Relaxed crystal structures

Mg4Ni3O8 (I4/mmm), relaxed in HSE06:
{"group": "I4/mmm", "cell": {"a": 5.873, "c": 8.297}, "sites": [["Ni", "2a", 0, 0, 0], ["Ni", "4c", 0, 0.5, 0], ["Mg", "8f", 0.25, 0.25, 0.25], ["O", "4d", 0, 0.5, 0.25], ["O", "4e", 0, 0, 0.2263], ["O", "8h", 0.2247, 0.2247, 0]]}

Mg2Ni3O6 (C2/m), relaxed in HSE06:
{"group": "C2/m", "cell": {"a": 5.15, "b": 8.616, "c": 5.13, "beta": 111.68}, "sites": [["Ni", "2b", 0, 0.5, 0], ["Ni", "4g", 0, 0.1607, 0], ["Mg", "4h", 0, 0.3304, 0.5], ["O", "4i", 0.2392, 0, 0.2202], ["O", "8j", 0.2194, 0.3139, 0.229]]}

Mg4NiO6 (C2/m), no spin, relaxed in HSE06:
{"group": "C2/m", "cell": {"a": 5.147, "b": 8.556, "c": 5.067, "beta": 109.35}, "sites": [["Ni", "2b", 0, 0.5, 0], ["Mg", "4g", 0, 0.1601, 0], ["Mg", "4h", 0, 0.3322, 0.5], ["O", "4i", 0.2781, 0, 0.2222], ["O", "8j", 0.2179, 0.3376, 0.2295]]}

Mg4Ni3O8 (Cmmm), relaxed in HSE06:
{"group": "Cmmm", "cell": {"a": 5.868, "b": 8.362, "c": 5.825}, "sites": [["Mg", "8m", 0.25, 0.25, 0.2523], ["Ni", "2a", 0, 0, 0], ["Ni", "2b", 0.5, 0, 0], ["Ni", "2c", 0.5, 0, 0.5], ["O", "4i", 0, 0.2421, 0], ["O", "4j", 0, 0.2787, 0.5], ["O", "8o", 0.2779, 0, 0.2302]]}

Mg2NiO4 (Cmmm), relaxed in HSE06:
{"group": "Cmmm", "cell": {"a": 5.929, "b": 8.225, "c": 2.859}, "sites": [["Ni", "2a", 0, 0, 0], ["Mg", "4f", 0.25, 0.25, 0.5], ["O", "4i", 0, 0.2265, 0], ["O", "4h", 0.2045, 0, 0.5]]}

Mg8Ni5O16 (Pmmm), relaxed in HSE06:
{"group": "Pmmm", "cell": {"a": 5.772, "b": 5.895, "c": 8.285}, "sites": [["Ni", "1a", 0, 0, 0], ["Ni", "1b", 0.5, 0, 0], ["Ni", "1d", 0.5, 0, 0.5], ["Ni", "1g", 0, 0.5, 0.5], ["Ni", "1h", 0.5, 0.5, 0.5], ["Mg", "8A", 0.2487, 0.2528, 0.2455], ["O", "4y", 0.2491, 0.2062, 0], ["O", "4z", 0.2703, 0.2792, 0.5], ["O", "2q", 0, 0, 0.2251], ["O", "2s", 0.5, 0, 0.2565], ["O", "2r", 0, 0.5, 0.2769], ["O", "2t", 0.5, 0.5, 0.2734]]}

Mg10Ni3O16 (C2/m), no spin, relaxed in HSE06:
{"group": "C2/m", "cell": {"a": 8.314, "b": 8.273, "c": 8.252, "beta": 91.26}, "sites": [["Ni", "2a", 0, 0, 0], ["Ni", "4i", 0.2451, 0, 0.2475], ["Mg", "2c", 0, 0, 0.5], ["Mg", "2d", 0, 0.5, 0.5], ["Mg", "4e", 0.25, 0.25, 0], ["Mg", "4f", 0.25, 0.25, 0.5], ["Mg", "8j", -0.0007, 0.2603, 0.2433], ["O", "4i", 0.2243, 0, 0.021], ["O", "4i", 0.0162, 0, 0.2309], ["O", "4i", 0.4661, 0, 0.2572], ["O", "4i", 0.2456, 0, 0.4747], ["O", "4g", 0, 0.2243, 0], ["O", "4h", 0, 0.2462, 0.5], ["O", "8j", 0.2474, 0.2265, 0.2484]]}

Mg10Ni3O16 (C2/m), relaxed in HSE06:
{"group": "C2/m", "cell": {"a": 8.3, "b": 8.274, "c": 16.523, "beta": 91.14}, "sites": [["Ni", "2a", 0, 0, 0], ["Ni", "4i", 0.2428, 0, 0.1248], ["Ni", "4i", 0.4898, 0, 0.2479], ["Ni", "2c", 0, 0, 0.5], ["Mg", "4i", 0.2429, 0, 0.3739], ["Mg", "4i", 0.7432, 0, 0.3749], ["Mg", "4e", 0.25, 0.25, 0], ["Mg", "4f", 0.25, 0.25, 0.5], ["Mg", "8j", 0.245, 0.2608, 0.2456], ["Mg", "8j", 0.9963, 0.2516, 0.1239], ["Mg", "8j", 0.9953, 0.2498, 0.3733], ["O", "4i", 0.2254, 0, 0.0124], ["O", "4i", 0.0177, 0, 0.1132], ["O", "4i", 0.4678, 0, 0.1344], ["O", "4i", 0.2606, 0, 0.241], ["O", "4i", 0.7112, 0, 0.2525], ["O", "4i", 0.4905, 0, 0.3611], ["O", "4i", 0.995, 0, 0.3863], ["O", "4i", 0.2262, 0, 0.5], ["O", "4g", 0, 0.2255, 0], ["O", "4h", 0, 0.2269, 0.5], ["O", "8j", 0.2453, 0.225, 0.1235], ["O", "8j", 0.4928, 0.2264, 0.2479], ["O", "8j", 0.2453, 0.2484, 0.3736]]}

Mg10Ni3O16 (C2/m), relaxed in r2SCAN+U:
{"group": "C2/m", "cell": {"a": 8.305, "b": 8.282, "c": 16.543, "beta": 90.97}, "sites": [["Ni", "2a", 0, 0, 0], ["Ni", "4i", 0.2437, 0, 0.1249], ["Ni", "4i", 0.4913, 0, 0.248], ["Ni", "2c", 0, 0, 0.5], ["Mg", "4i", 0.2438, 0, 0.374], ["Mg", "4i", 0.744, 0, 0.375], ["Mg", "4e", 0.25, 0.25, 0], ["Mg", "4f", 0.25, 0.25, 0.5], ["Mg", "8j", 0.2459, 0.2606, 0.2457], ["Mg", "8j", 0.9968, 0.2514, 0.124], ["Mg", "8j", 0.996, 0.2498, 0.3734], ["O", "4i", 0.227, 0, 0.0117], ["O", "4i", 0.017, 0, 0.1139], ["O", "4i", 0.4704, 0, 0.134], ["O", "4i", 0.261, 0, 0.2417], ["O", "4i", 0.7144, 0, 0.2524], ["O", "4i", 0.4917, 0, 0.3621], ["O", "4i", 0.9956, 0, 0.3855], ["O", "4i", 0.2279, 0, 0.5], ["O", "4g", 0, 0.2272, 0], ["O", "4h", 0, 0.2285, 0.5], ["O", "8j", 0.246, 0.2267, 0.1236], ["O", "8j", 0.494, 0.2281, 0.2481], ["O", "8j", 0.246, 0.2484, 0.3736]]}

Mg10Ni3O16 (Pmmn), relaxed in HSE06:
{"group": "Pmmn", "origin": 1, "cell": {"a": 5.8, "b": 5.904, "c": 16.534}, "sites": [["Ni", "2a", 0, 0, 0.1238], ["Ni", "2b", 0, 0.5, 0.8753], ["Ni", "2a", 0, 0, 0.6264], ["Mg", "2b", 0, 0.5, 0.3743], ["Mg", "2b", 0, 0.5, 0.6256], ["Mg", "4c", 0.25, 0.25, 0], ["Mg", "4d", 0.25, 0.25, 0.5], ["Mg", "8g", 0.2441, 0.2595, 0.2463], ["O", "8g", 0.2509, 0.203, 0.1236], ["O", "8g", 0.275, 0.2716, 0.3736], ["O", "2a", 0, 0, 0.0108], ["O", "2a", 0, 0, 0.2358], ["O", "2a", 0, 0, 0.5127], ["O", "2a", 0, 0, 0.74], ["O", "2b", 0, 0.5, 0.9872], ["O", "2b", 0, 0.5, 0.7591], ["O", "2b", 0, 0.5, 0.4997], ["O", "2b", 0, 0.5, 0.2532]]}

Mg10Ni3O16 (Cm), relaxed in HSE06:
{"group": "Cm", "cell": {"a": 10.186, "b": 5.897, "c": 10.112, "beta": 109.96}, "sites": [["Ni", "2a", 0, 0, 0], ["Ni", "2a", 0.2453, 0, 0.247], ["Ni", "2a", 0.4903, 0, 0.4942], ["Mg", "2a", 0.6935, 0, 0.0533], ["Mg", "2a", 0.3055, 0, 0.9419], ["Mg", "4b", -0.007, 0.2524, 0.2415], ["Mg", "2a", 0.7471, 0, 0.7593], ["Mg", "4b", -0.0013, 0.2553, 0.7578], ["Mg", "2a", -0.0086, 0, 0.5011], ["Mg", "4b", 0.2429, 0.2525, 0.4995], ["O", "2a", 0.8954, 0, 0.1206], ["O", "4b", 0.1269, 0.2108, 0.1302], ["O", "2a", 0.3623, 0, 0.1462], ["O", "2a", 0.1029, 0, 0.8783], ["O", "4b", 0.8866, 0.2211, 0.8874], ["O", "2a", 0.6156, 0, 0.8573], ["O", "2a", 0.6048, 0, 0.3824], ["O", "4b", 0.3702, 0.2172, 0.3746], ["O", "2a", 0.126, 0, 0.3675], ["O", "2a", 0.3776, 0, 0.6071], ["O", "4b", 0.6018, 0.2272, 0.6029], ["O", "2a", 0.8665, 0, 0.6182]]}
